Relaxed structures from a DFT study of an adlayer of OH on Al/Sc-terminated Al3Sc(111)

They can include metastable forms and reference structures, such as a clean host or a free molecule. Learned potentials proposed many of the starting structures, and made any amorphous part.

A slab (Al48HOSc16), relaxed in rev-vdW-DF2 with the first 32 atoms held:
66
Lattice="11.5808 0 0 -5.7904 10.0292 0 0 0 25" pbc="T T F"
Sc 0 0 6
Al 2.895 0 6
Sc 5.79 0 6
Al 8.686 0 6
Al -1.448 2.507 6
Al 1.448 2.507 6
Al 4.343 2.507 6
Al 7.238 2.507 6
Sc -2.895 5.015 6
Al 0 5.015 6
Sc 2.895 5.015 6
Al 5.79 5.015 6
Al -4.343 7.522 6
Al -1.448 7.522 6
Al 1.448 7.522 6
Al 4.343 7.522 6
Al 1.448 0.836 8.364
Al 4.343 0.836 8.364
Al 7.238 0.836 8.364
Al 10.133 0.836 8.364
Sc 0 3.343 8.364
Al 2.895 3.343 8.364
Sc 5.79 3.343 8.364
Al 8.686 3.343 8.364
Al -1.448 5.85 8.364
Al 1.448 5.85 8.364
Al 4.343 5.85 8.364
Al 7.238 5.85 8.364
Sc -2.895 8.358 8.364
Al 0 8.358 8.364
Sc 2.895 8.358 8.364
Al 5.79 8.358 8.364
Sc 2.888 1.671 10.75
Sc 8.672 1.665 10.71
Al 1.448 4.165 10.724
Sc -0.001 6.688 10.733
Sc 5.779 6.683 10.707
Al -1.467 9.202 10.726
Al -0.011 1.708 10.779
Al 5.786 1.715 10.767
Al -1.424 4.167 10.804
Al 4.371 4.161 10.762
Al 7.217 4.172 10.776
Al -2.898 6.722 10.809
Al 2.894 6.715 10.758
Al -4.325 9.178 10.771
Al 1.464 9.182 10.755
Al 4.299 9.17 10.766
Sc 5.78 0.006 13.037
Sc 2.894 5.006 13.039
Sc 5.774 10.022 13.048
Sc 8.672 5.01 13.115
Al 10.131 2.479 13.202
Al 0.068 4.952 13.193
Al 5.77 4.987 13.247
Al 1.478 7.544 13.191
Al 4.312 7.524 13.25
Al 7.199 7.545 13.197
Al -1.459 7.618 13.198
Al 2.876 9.995 13.249
Al 1.414 2.515 13.283
Al 4.363 2.527 13.263
Al 7.211 2.505 13.259
Al -2.913 9.99 13.276
O -1.316 5.932 14.313
H -1.262 5.961 15.287

A slab (Al48HOSc16), relaxed in rev-vdW-DF2 with the first 32 atoms held:
66
Lattice="11.5808 0 0 -5.7904 10.0292 0 0 0 25" pbc="T T F"
Sc 0 0 6
Al 2.895 0 6
Sc 5.79 0 6
Al 8.686 0 6
Al -1.448 2.507 6
Al 1.448 2.507 6
Al 4.343 2.507 6
Al 7.238 2.507 6
Sc -2.895 5.015 6
Al 0 5.015 6
Sc 2.895 5.015 6
Al 5.79 5.015 6
Al -4.343 7.522 6
Al -1.448 7.522 6
Al 1.448 7.522 6
Al 4.343 7.522 6
Al 1.448 0.836 8.364
Al 4.343 0.836 8.364
Al 7.238 0.836 8.364
Al 10.133 0.836 8.364
Sc 0 3.343 8.364
Al 2.895 3.343 8.364
Sc 5.79 3.343 8.364
Al 8.686 3.343 8.364
Al -1.448 5.85 8.364
Al 1.448 5.85 8.364
Al 4.343 5.85 8.364
Al 7.238 5.85 8.364
Sc -2.895 8.358 8.364
Al 0 8.358 8.364
Sc 2.895 8.358 8.364
Al 5.79 8.358 8.364
Sc 8.659 1.673 10.693
Al -1.448 4.179 10.745
Al 1.431 4.187 10.732
Sc 0.006 6.676 10.738
Sc 5.783 6.681 10.716
Al -1.442 9.174 10.73
Al -0.008 1.731 10.832
Sc 2.876 1.667 10.764
Al 5.779 1.711 10.769
Al 4.354 4.166 10.758
Al 7.192 4.167 10.764
Al -2.897 6.742 10.778
Al 2.903 6.738 10.763
Al -4.345 9.182 10.769
Al 1.477 9.176 10.76
Al 4.331 9.197 10.793
Sc -2.909 5.037 13.048
Sc 2.907 5.045 13.035
Sc 0.032 10.024 13.049
Al 10.01 2.58 13.113
Al -2.767 9.88 13.073
Sc 0.038 0.061 13.185
Al 4.362 2.539 13.245
Al 0.008 4.951 13.236
Al -4.329 7.532 13.224
Al 2.902 10.014 13.225
Al 7.195 2.533 13.257
Al 1.525 2.616 13.292
Al 5.781 5.003 13.251
Al -1.414 7.498 13.284
Al 4.34 7.545 13.26
Al 1.492 7.551 13.253
O 0.992 1.352 14.582
H 0.603 1.686 15.41

A slab (Al48HOSc16), relaxed in rev-vdW-DF2 with the first 32 atoms held:
66
Lattice="11.5808 0 0 -5.7904 10.0292 0 0 0 25" pbc="T T F"
Sc 0 0 6
Al 2.895 0 6
Sc 5.79 0 6
Al 8.686 0 6
Al -1.448 2.507 6
Al 1.448 2.507 6
Al 4.343 2.507 6
Al 7.238 2.507 6
Sc -2.895 5.015 6
Al 0 5.015 6
Sc 2.895 5.015 6
Al 5.79 5.015 6
Al -4.343 7.522 6
Al -1.448 7.522 6
Al 1.448 7.522 6
Al 4.343 7.522 6
Al 1.448 0.836 8.364
Al 4.343 0.836 8.364
Al 7.238 0.836 8.364
Al 10.133 0.836 8.364
Sc 0 3.343 8.364
Al 2.895 3.343 8.364
Sc 5.79 3.343 8.364
Al 8.686 3.343 8.364
Al -1.448 5.85 8.364
Al 1.448 5.85 8.364
Al 4.343 5.85 8.364
Al 7.238 5.85 8.364
Sc -2.895 8.358 8.364
Al 0 8.358 8.364
Sc 2.895 8.358 8.364
Al 5.79 8.358 8.364
Sc 2.883 1.672 10.744
Sc 8.661 1.674 10.695
Al -1.448 4.179 10.748
Al 1.431 4.188 10.731
Sc 0.008 6.677 10.733
Sc 5.782 6.683 10.718
Al -1.438 9.174 10.723
Al -0.004 1.728 10.845
Al 5.78 1.711 10.77
Al 4.354 4.168 10.76
Al 7.19 4.166 10.764
Al -2.897 6.744 10.781
Al 2.903 6.739 10.765
Al -4.346 9.189 10.775
Al 1.478 9.176 10.763
Al 4.335 9.199 10.796
Sc 2.898 5.041 13.036
Sc 8.663 5.035 13.049
Al -2.772 9.867 13.046
Sc 0.019 10.023 13.049
Al 10.029 2.588 13.113
Sc 0.034 0.05 13.206
Al 4.335 2.53 13.24
Al -0.005 4.969 13.238
Al -4.334 7.529 13.238
Al 2.889 10.008 13.221
Al 7.192 2.527 13.262
Al 1.467 2.636 13.308
Al 5.77 4.996 13.255
Al -1.418 7.49 13.284
Al 4.333 7.539 13.267
Al 1.483 7.551 13.252
O 0.972 1.354 14.592
H 1.577 1.147 15.327

A slab (Al48HOSc16), relaxed in rev-vdW-DF2 with the first 32 atoms held:
66
Lattice="11.5808 0 0 -5.7904 10.0292 0 0 0 25" pbc="T T F"
Sc 0 0 6
Al 2.895 0 6
Sc 5.79 0 6
Al 8.686 0 6
Al -1.448 2.507 6
Al 1.448 2.507 6
Al 4.343 2.507 6
Al 7.238 2.507 6
Sc -2.895 5.015 6
Al 0 5.015 6
Sc 2.895 5.015 6
Al 5.79 5.015 6
Al -4.343 7.522 6
Al -1.448 7.522 6
Al 1.448 7.522 6
Al 4.343 7.522 6
Al 1.448 0.836 8.364
Al 4.343 0.836 8.364
Al 7.238 0.836 8.364
Al 10.133 0.836 8.364
Sc 0 3.343 8.364
Al 2.895 3.343 8.364
Sc 5.79 3.343 8.364
Al 8.686 3.343 8.364
Al -1.448 5.85 8.364
Al 1.448 5.85 8.364
Al 4.343 5.85 8.364
Al 7.238 5.85 8.364
Sc -2.895 8.358 8.364
Al 0 8.358 8.364
Sc 2.895 8.358 8.364
Al 5.79 8.358 8.364
Sc 2.893 1.66 10.731
Sc 8.681 1.685 10.719
Al 1.429 4.153 10.742
Al 4.353 4.156 10.738
Al 1.463 9.214 10.733
Al 4.318 9.211 10.736
Al 0.001 1.719 10.763
Al 5.783 1.719 10.762
Al -1.429 4.17 10.757
Al 7.209 4.169 10.76
Al -2.897 6.722 10.772
Sc 0.017 6.686 10.758
Al 2.891 6.744 10.781
Sc 5.768 6.686 10.757
Al -4.328 9.174 10.774
Al -1.471 9.173 10.775
Sc 0.004 0.026 13.05
Sc 5.785 0.029 13.048
Sc -2.896 5.019 13.052
Sc 2.894 5.022 13.058
Al 8.681 0.027 13.208
Al -0.039 4.938 13.165
Al 5.819 4.939 13.16
Al 1.378 7.643 13.184
Al 4.416 7.632 13.198
Al -1.436 2.523 13.252
Al 1.432 2.518 13.267
Al 4.358 2.525 13.255
Al 7.229 2.521 13.259
Al -1.463 7.544 13.304
Al -4.319 7.556 13.292
Al -2.902 10.023 13.278
O 2.883 6.843 14.28
H 2.88 6.973 15.248

A slab (Al48H4O4Sc16), relaxed in rev-vdW-DF2 with the first 32 atoms held:
72
Lattice="11.5808 0 0 -5.7904 10.0292 0 0 0 25" pbc="T T F"
Sc 0 0 6
Al 2.895 0 6
Sc 5.79 0 6
Al 8.686 0 6
Al -1.448 2.507 6
Al 1.448 2.507 6
Al 4.343 2.507 6
Al 7.238 2.507 6
Sc -2.895 5.015 6
Al 0 5.015 6
Sc 2.895 5.015 6
Al 5.79 5.015 6
Al -4.343 7.522 6
Al -1.448 7.522 6
Al 1.448 7.522 6
Al 4.343 7.522 6
Al 1.448 0.836 8.364
Al 4.343 0.836 8.364
Al 7.238 0.836 8.364
Al 10.133 0.836 8.364
Sc 0 3.343 8.364
Al 2.895 3.343 8.364
Sc 5.79 3.343 8.364
Al 8.686 3.343 8.364
Al -1.448 5.85 8.364
Al 1.448 5.85 8.364
Al 4.343 5.85 8.364
Al 7.238 5.85 8.364
Sc -2.895 8.358 8.364
Al 0 8.358 8.364
Sc 2.895 8.358 8.364
Al 5.79 8.358 8.364
Sc 2.873 1.656 10.739
Sc 8.664 1.656 10.739
Al 1.453 4.184 10.693
Al 7.244 4.184 10.694
Sc -0.022 6.671 10.739
Sc 5.769 6.671 10.739
Al -1.442 9.198 10.694
Al 4.349 9.198 10.694
Al -0.012 1.708 10.785
Al 5.778 1.708 10.785
Al -1.425 4.155 10.782
Al 4.365 4.156 10.782
Al -2.907 6.723 10.785
Al 2.883 6.723 10.785
Al -4.32 9.171 10.782
Al 1.47 9.17 10.782
Sc 5.78 0 13.074
Sc 11.57 -0.001 13.074
Al 4.308 2.499 13.13
Al 10.098 2.499 13.13
Sc 2.883 5.014 13.073
Sc 8.674 5.014 13.073
Al 1.413 7.513 13.13
Al 7.204 7.513 13.129
Al 1.423 2.596 13.197
Al 7.213 2.597 13.196
Al 0.055 4.948 13.207
Al 5.845 4.949 13.207
Al -1.473 7.611 13.198
Al 4.318 7.61 13.198
Al -2.839 9.964 13.207
Al 2.951 9.963 13.206
O 1.553 0.912 14.324
O 7.342 0.911 14.324
O -1.342 5.927 14.324
O 4.449 5.928 14.324
H 1.577 0.931 15.3
H 7.365 0.93 15.3
H -1.321 5.945 15.3
H 4.473 5.947 15.3

A slab (Al48H4O4Sc16), relaxed in rev-vdW-DF2 with the first 32 atoms held:
72
Lattice="11.5808 0 0 -5.7904 10.0292 0 0 0 25" pbc="T T F"
Sc 0 0 6
Al 2.895 0 6
Sc 5.79 0 6
Al 8.686 0 6
Al -1.448 2.507 6
Al 1.448 2.507 6
Al 4.343 2.507 6
Al 7.238 2.507 6
Sc -2.895 5.015 6
Al 0 5.015 6
Sc 2.895 5.015 6
Al 5.79 5.015 6
Al -4.343 7.522 6
Al -1.448 7.522 6
Al 1.448 7.522 6
Al 4.343 7.522 6
Al 1.448 0.836 8.364
Al 4.343 0.836 8.364
Al 7.238 0.836 8.364
Al 10.133 0.836 8.364
Sc 0 3.343 8.364
Al 2.895 3.343 8.364
Sc 5.79 3.343 8.364
Al 8.686 3.343 8.364
Al -1.448 5.85 8.364
Al 1.448 5.85 8.364
Al 4.343 5.85 8.364
Al 7.238 5.85 8.364
Sc -2.895 8.358 8.364
Al 0 8.358 8.364
Sc 2.895 8.358 8.364
Al 5.79 8.358 8.364
Al -0.012 1.676 10.748
Sc 2.867 1.652 10.715
Sc 8.676 1.681 10.738
Al -1.403 4.159 10.75
Al 1.426 4.191 10.712
Al 7.238 4.174 10.692
Al -2.891 6.686 10.709
Sc -0.021 6.699 10.728
Al -1.442 9.181 10.719
Al 5.774 1.695 10.793
Al 4.362 4.147 10.795
Al 2.869 6.707 10.767
Sc 5.766 6.661 10.752
Al 1.498 9.178 10.799
Al 4.385 9.203 10.755
Al -4.296 9.15 10.861
Al 1.359 2.693 13.027
Sc 8.691 4.997 13.005
Al 4.272 2.447 13.148
Sc 2.867 5.029 13.069
Al 7.281 7.394 13.11
Sc 0.011 10.016 13.085
Sc 0.07 0.076 13.183
Al -1.43 2.557 13.199
Al 7.212 2.603 13.191
Al 5.843 4.933 13.19
Al -1.508 7.539 13.234
Al 1.427 7.504 13.192
Al 4.266 7.59 13.217
Al 2.987 10.016 13.166
Al -0.043 5.046 13.279
Al -2.786 9.982 13.266
O 7.369 0.915 14.302
O 4.472 5.78 14.348
O 5.864 8.132 14.265
O 1.722 0.158 14.63
H 1.877 0.956 15.169
H 6.009 8.269 15.224
H 7.413 0.925 15.277
H 4.472 5.694 15.322

A slab (Al48H4O4Sc16), relaxed in rev-vdW-DF2 with the first 32 atoms held:
72
Lattice="11.5808 0 0 -5.7904 10.0292 0 0 0 25" pbc="T T F"
Sc 0 0 6
Al 2.895 0 6
Sc 5.79 0 6
Al 8.686 0 6
Al -1.448 2.507 6
Al 1.448 2.507 6
Al 4.343 2.507 6
Al 7.238 2.507 6
Sc -2.895 5.015 6
Al 0 5.015 6
Sc 2.895 5.015 6
Al 5.79 5.015 6
Al -4.343 7.522 6
Al -1.448 7.522 6
Al 1.448 7.522 6
Al 4.343 7.522 6
Al 1.448 0.836 8.364
Al 4.343 0.836 8.364
Al 7.238 0.836 8.364
Al 10.133 0.836 8.364
Sc 0 3.343 8.364
Al 2.895 3.343 8.364
Sc 5.79 3.343 8.364
Al 8.686 3.343 8.364
Al -1.448 5.85 8.364
Al 1.448 5.85 8.364
Al 4.343 5.85 8.364
Al 7.238 5.85 8.364
Sc -2.895 8.358 8.364
Al 0 8.358 8.364
Sc 2.895 8.358 8.364
Al 5.79 8.358 8.364
Sc 8.676 1.658 10.705
Al 1.445 4.17 10.694
Al 4.336 4.155 10.719
Al 7.224 4.193 10.734
Sc -0.009 6.67 10.741
Al -1.427 9.199 10.705
Al 4.346 9.18 10.716
Sc 2.891 1.649 10.769
Al -0.003 1.706 10.786
Al 5.795 1.708 10.786
Al -1.439 4.165 10.78
Al -2.909 6.731 10.837
Al 2.884 6.724 10.757
Sc 5.769 6.673 10.751
Al -4.335 9.191 10.753
Al 1.481 9.172 10.777
Sc 2.883 5.003 13.01
Sc 11.571 -0.001 13.076
Al 10.115 2.497 13.123
Al 7.226 2.553 13.129
Sc 8.669 4.978 13.11
Sc 0 10.023 13.065
Al 4.331 2.533 13.204
Al 1.419 2.597 13.216
Al 0.047 4.946 13.203
Al 5.711 4.928 13.213
Al 1.473 7.5 13.168
Al 4.278 7.538 13.241
Al -1.399 7.598 13.183
Al 7.167 7.582 13.155
Al -2.843 9.9 13.249
Al 2.958 9.961 13.16
O 1.573 0.926 14.323
O 7.385 0.898 14.289
O -1.383 5.987 14.345
O 7.103 5.953 14.335
H 1.578 0.95 15.299
H 7.427 0.935 15.263
H -1.318 6.049 15.318
H 7.023 6.028 15.305

A slab (Al48H4O4Sc16), relaxed in rev-vdW-DF2 with the first 32 atoms held:
72
Lattice="11.5808 0 0 -5.7904 10.0292 0 0 0 25" pbc="T T F"
Sc 0 0 6
Al 2.895 0 6
Sc 5.79 0 6
Al 8.686 0 6
Al -1.448 2.507 6
Al 1.448 2.507 6
Al 4.343 2.507 6
Al 7.238 2.507 6
Sc -2.895 5.015 6
Al 0 5.015 6
Sc 2.895 5.015 6
Al 5.79 5.015 6
Al -4.343 7.522 6
Al -1.448 7.522 6
Al 1.448 7.522 6
Al 4.343 7.522 6
Al 1.448 0.836 8.364
Al 4.343 0.836 8.364
Al 7.238 0.836 8.364
Al 10.133 0.836 8.364
Sc 0 3.343 8.364
Al 2.895 3.343 8.364
Sc 5.79 3.343 8.364
Al 8.686 3.343 8.364
Al -1.448 5.85 8.364
Al 1.448 5.85 8.364
Al 4.343 5.85 8.364
Al 7.238 5.85 8.364
Sc -2.895 8.358 8.364
Al 0 8.358 8.364
Sc 2.895 8.358 8.364
Al 5.79 8.358 8.364
Sc 8.681 1.66 10.709
Al 1.444 4.166 10.692
Al 4.338 4.158 10.716
Sc 5.752 6.683 10.74
Al -4.346 9.2 10.742
Al -1.421 9.202 10.703
Al 4.344 9.193 10.712
Sc 2.907 1.643 10.751
Al 0.006 1.72 10.788
Al 5.809 1.722 10.791
Al -1.463 4.169 10.762
Al 7.233 4.211 10.762
Sc -0.028 6.673 10.755
Al 2.87 6.733 10.761
Al 1.474 9.171 10.784
Al -2.915 6.749 10.876
Sc 2.904 5.003 13.007
Sc 5.795 0.001 13.07
Sc 11.564 0.013 13.074
Al 7.26 2.575 13.138
Al 0.111 4.832 13.073
Al 7.124 7.603 13.134
Al -1.454 2.516 13.154
Al 4.351 2.536 13.192
Al 1.492 2.558 13.181
Al 5.72 4.926 13.205
Sc -2.842 5.04 13.202
Al 1.437 7.486 13.218
Al 4.256 7.551 13.23
Al -2.849 9.899 13.219
Al 2.957 9.974 13.157
Al -1.402 7.612 13.306
O 1.587 0.923 14.313
O 7.389 0.909 14.287
O 7.017 5.968 14.279
O -1.896 6.394 14.645
H -1.15 6.112 15.207
H 7.424 0.933 15.262
H 1.601 0.955 15.289
H 7.074 6.04 15.252

A slab (Al48H8O8Sc16), relaxed in rev-vdW-DF2 with the first 32 atoms held:
80
Lattice="11.5808 0 0 -5.7904 10.0292 0 0 0 25" pbc="T T F"
Sc 0 0 6
Al 2.895 0 6
Sc 5.79 0 6
Al 8.686 0 6
Al -1.448 2.507 6
Al 1.448 2.507 6
Al 4.343 2.507 6
Al 7.238 2.507 6
Sc -2.895 5.015 6
Al 0 5.015 6
Sc 2.895 5.015 6
Al 5.79 5.015 6
Al -4.343 7.522 6
Al -1.448 7.522 6
Al 1.448 7.522 6
Al 4.343 7.522 6
Al 1.448 0.836 8.364
Al 4.343 0.836 8.364
Al 7.238 0.836 8.364
Al 10.133 0.836 8.364
Sc 0 3.343 8.364
Al 2.895 3.343 8.364
Sc 5.79 3.343 8.364
Al 8.686 3.343 8.364
Al -1.448 5.85 8.364
Al 1.448 5.85 8.364
Al 4.343 5.85 8.364
Al 7.238 5.85 8.364
Sc -2.895 8.358 8.364
Al 0 8.358 8.364
Sc 2.895 8.358 8.364
Al 5.79 8.358 8.364
Al -0.005 1.65 10.682
Al 5.773 1.619 10.728
Sc 8.691 1.737 10.75
Al 1.477 4.215 10.714
Al 7.26 4.201 10.688
Al -2.913 6.633 10.728
Al 2.89 6.664 10.682
Sc 0.005 6.752 10.75
Al -1.426 9.216 10.688
Al 4.372 9.229 10.714
Sc 2.838 1.639 10.753
Al 4.39 4.104 10.834
Al -1.362 4.178 10.842
Sc 5.733 6.653 10.753
Al -4.296 9.119 10.834
Al 1.533 9.193 10.842
Al 7.003 2.519 13.03
Al 1.286 2.715 13.047
Al -1.683 7.534 13.03
Al 4.181 7.729 13.047
Sc 0.092 0.05 13.138
Al 8.816 0.128 13.093
Al 4.292 2.322 13.098
Al 0.13 5.143 13.094
Sc 2.987 5.064 13.138
Al 7.187 7.337 13.098
Al -1.373 2.462 13.198
Al 5.852 4.915 13.218
Sc 8.682 4.89 13.193
Al 1.523 7.477 13.198
Al -2.833 9.93 13.218
Sc -0.003 9.905 13.193
O 7.421 1.016 14.254
O 2.854 3.06 14.255
O -1.264 6.031 14.254
O 5.748 8.075 14.254
O 1.706 0.097 14.624
O 9.363 3.381 14.611
O 4.601 5.111 14.624
O 0.678 8.396 14.611
H 1.856 0.891 15.165
H 7.558 1.198 15.205
H 2.98 3.332 15.188
H 4.751 5.905 15.166
H -1.127 6.213 15.205
H 5.875 8.347 15.188
H -1.596 3.643 15.317
H 1.299 8.659 15.316

A slab (Al48H8O8Sc16), relaxed in rev-vdW-DF2 with the first 32 atoms held:
80
Lattice="11.5808 0 0 -5.7904 10.0292 0 0 0 25" pbc="T T F"
Sc 0 0 6
Al 2.895 0 6
Sc 5.79 0 6
Al 8.686 0 6
Al -1.448 2.507 6
Al 1.448 2.507 6
Al 4.343 2.507 6
Al 7.238 2.507 6
Sc -2.895 5.015 6
Al 0 5.015 6
Sc 2.895 5.015 6
Al 5.79 5.015 6
Al -4.343 7.522 6
Al -1.448 7.522 6
Al 1.448 7.522 6
Al 4.343 7.522 6
Al 1.448 0.836 8.364
Al 4.343 0.836 8.364
Al 7.238 0.836 8.364
Al 10.133 0.836 8.364
Sc 0 3.343 8.364
Al 2.895 3.343 8.364
Sc 5.79 3.343 8.364
Al 8.686 3.343 8.364
Al -1.448 5.85 8.364
Al 1.448 5.85 8.364
Al 4.343 5.85 8.364
Al 7.238 5.85 8.364
Sc -2.895 8.358 8.364
Al 0 8.358 8.364
Sc 2.895 8.358 8.364
Al 5.79 8.358 8.364
Al 0.005 1.623 10.666
Sc 2.845 1.637 10.731
Al 5.788 1.622 10.735
Al 7.241 4.183 10.69
Al -2.904 6.649 10.707
Al 2.898 6.639 10.669
Sc 5.749 6.632 10.725
Sc 0.016 6.758 10.729
Al -1.446 9.188 10.715
Sc 8.696 1.723 10.79
Al 4.385 4.097 10.838
Al -1.384 4.212 10.773
Al 1.455 4.225 10.757
Al 1.518 9.19 10.848
Al 4.386 9.238 10.776
Al -4.311 9.121 10.857
Al -1.329 2.638 13.036
Al 1.329 2.698 13.008
Al 4.248 7.658 12.963
Al 4.291 2.329 13.082
Al 6.977 2.562 13.072
Sc 8.691 4.934 13.122
Al 0.084 5.221 13.136
Al 7.209 7.355 13.098
Al -1.685 7.489 13.074
Sc 0.085 0.105 13.244
Al 8.785 0.153 13.224
Al 5.863 4.977 13.182
Sc 2.98 5.079 13.172
Al 1.595 7.537 13.239
Sc -0.021 9.915 13.163
Al -2.827 9.966 13.182
O 7.378 1.056 14.245
O 2.821 3.106 14.233
O 5.722 8.083 14.193
O 1.772 0.226 14.618
O 9.431 3.391 14.562
O 4.631 5.255 14.579
O 0.77 8.498 14.631
O 9.983 0.258 14.683
H -1.483 3.824 15.135
H 0.154 7.944 15.146
H 7.301 0.992 15.219
H 9.885 1.078 15.205
H 2.74 2.909 15.188
H 5.57 8.032 15.158
H 4.729 4.618 15.312
H -3.929 9.61 15.346

A slab (Al48H8O8Sc16), relaxed in rev-vdW-DF2 with the first 32 atoms held:
80
Lattice="11.5808 0 0 -5.7904 10.0292 0 0 0 25" pbc="T T F"
Sc 0 0 6
Al 2.895 0 6
Sc 5.79 0 6
Al 8.686 0 6
Al -1.448 2.507 6
Al 1.448 2.507 6
Al 4.343 2.507 6
Al 7.238 2.507 6
Sc -2.895 5.015 6
Al 0 5.015 6
Sc 2.895 5.015 6
Al 5.79 5.015 6
Al -4.343 7.522 6
Al -1.448 7.522 6
Al 1.448 7.522 6
Al 4.343 7.522 6
Al 1.448 0.836 8.364
Al 4.343 0.836 8.364
Al 7.238 0.836 8.364
Al 10.133 0.836 8.364
Sc 0 3.343 8.364
Al 2.895 3.343 8.364
Sc 5.79 3.343 8.364
Al 8.686 3.343 8.364
Al -1.448 5.85 8.364
Al 1.448 5.85 8.364
Al 4.343 5.85 8.364
Al 7.238 5.85 8.364
Sc -2.895 8.358 8.364
Al 0 8.358 8.364
Sc 2.895 8.358 8.364
Al 5.79 8.358 8.364
Al 5.802 1.652 10.696
Al -1.472 4.204 10.688
Al 1.493 4.155 10.737
Al 7.236 4.231 10.732
Al 2.906 6.667 10.696
Al -4.367 9.219 10.688
Al -1.403 9.169 10.737
Al 4.341 9.246 10.733
Sc 2.884 1.636 10.761
Al -0.025 1.738 10.81
Sc 8.646 1.68 10.758
Al 4.387 4.13 10.809
Sc -0.011 6.65 10.761
Sc 5.751 6.695 10.758
Al -2.92 6.753 10.81
Al 1.492 9.145 10.809
Al 7.163 2.71 13.024
Al 0.135 4.851 13.024
Al 4.267 7.725 13.024
Al -2.76 9.865 13.024
Sc 5.91 0.009 13.137
Sc 0.064 0.106 13.131
Al 4.451 2.381 13.076
Al -1.523 2.669 13.074
Sc 3.015 5.024 13.137
Sc -2.832 5.12 13.131
Al 1.556 7.395 13.077
Al -4.419 7.683 13.075
Al 8.739 0.02 13.28
Al 1.493 2.554 13.279
Al 5.844 5.034 13.279
Al -1.403 7.568 13.28
O 10.005 1.158 14.271
O 3.109 3.075 14.275
O 7.11 6.172 14.27
O 0.213 8.09 14.275
O 7.485 0.127 14.688
O 0.956 1.411 14.68
O 4.591 5.14 14.688
O -1.939 6.425 14.68
H 1.721 1.05 15.165
H 7.55 0.976 15.164
H 10.34 1.198 15.19
H 3.316 3.352 15.191
H 4.657 5.989 15.164
H -1.175 6.062 15.164
H 7.445 6.211 15.19
H 0.417 8.365 15.192

A slab (Al48H8O8Sc16), relaxed in rev-vdW-DF2 with the first 32 atoms held:
80
Lattice="11.5808 0 0 -5.7904 10.0292 0 0 0 25" pbc="T T F"
Sc 0 0 6
Al 2.895 0 6
Sc 5.79 0 6
Al 8.686 0 6
Al -1.448 2.507 6
Al 1.448 2.507 6
Al 4.343 2.507 6
Al 7.238 2.507 6
Sc -2.895 5.015 6
Al 0 5.015 6
Sc 2.895 5.015 6
Al 5.79 5.015 6
Al -4.343 7.522 6
Al -1.448 7.522 6
Al 1.448 7.522 6
Al 4.343 7.522 6
Al 1.448 0.836 8.364
Al 4.343 0.836 8.364
Al 7.238 0.836 8.364
Al 10.133 0.836 8.364
Sc 0 3.343 8.364
Al 2.895 3.343 8.364
Sc 5.79 3.343 8.364
Al 8.686 3.343 8.364
Al -1.448 5.85 8.364
Al 1.448 5.85 8.364
Al 4.343 5.85 8.364
Al 7.238 5.85 8.364
Sc -2.895 8.358 8.364
Al 0 8.358 8.364
Sc 2.895 8.358 8.364
Al 5.79 8.358 8.364
Al -0.015 1.624 10.704
Al 5.76 1.629 10.725
Sc 8.673 1.754 10.733
Al 1.478 4.197 10.728
Al 7.25 4.207 10.688
Al -2.898 6.641 10.719
Sc 0.02 6.741 10.737
Al 2.887 6.659 10.695
Al -1.432 9.206 10.683
Al 4.365 9.224 10.742
Sc 2.837 1.631 10.755
Al 4.386 4.109 10.848
Al -1.363 4.179 10.837
Sc 5.724 6.662 10.754
Al -4.316 9.143 10.808
Al 1.509 9.205 10.822
Al 7.302 7.338 12.942
Al 8.757 0.135 13.023
Al 6.978 2.547 13.04
Al -1.618 7.533 13.016
Al 4.287 2.334 13.095
Al 1.294 2.664 13.069
Al 0.132 5.119 13.083
Al 4.175 7.725 13.117
Al -1.374 2.436 13.175
Sc 8.698 4.876 13.189
Sc 2.975 5.063 13.163
Al 1.517 7.489 13.183
Al -2.848 9.939 13.2
Sc -0.018 9.922 13.188
Al 5.858 4.974 13.254
Sc -5.732 9.994 13.273
O 7.406 1.025 14.236
O 2.837 3.072 14.226
O -1.26 6.018 14.245
O 1.741 0.155 14.628
O 9.371 3.352 14.599
O 4.589 5.156 14.635
O 0.661 8.402 14.599
O 5.124 8.373 14.625
H 5.862 7.818 14.965
H 7.581 1.189 15.183
H 2.882 3.103 15.202
H 4.684 5.923 15.227
H -1.116 6.191 15.196
H -1.589 3.6 15.31
H 1.276 8.655 15.313
H -3.958 9.532 15.348
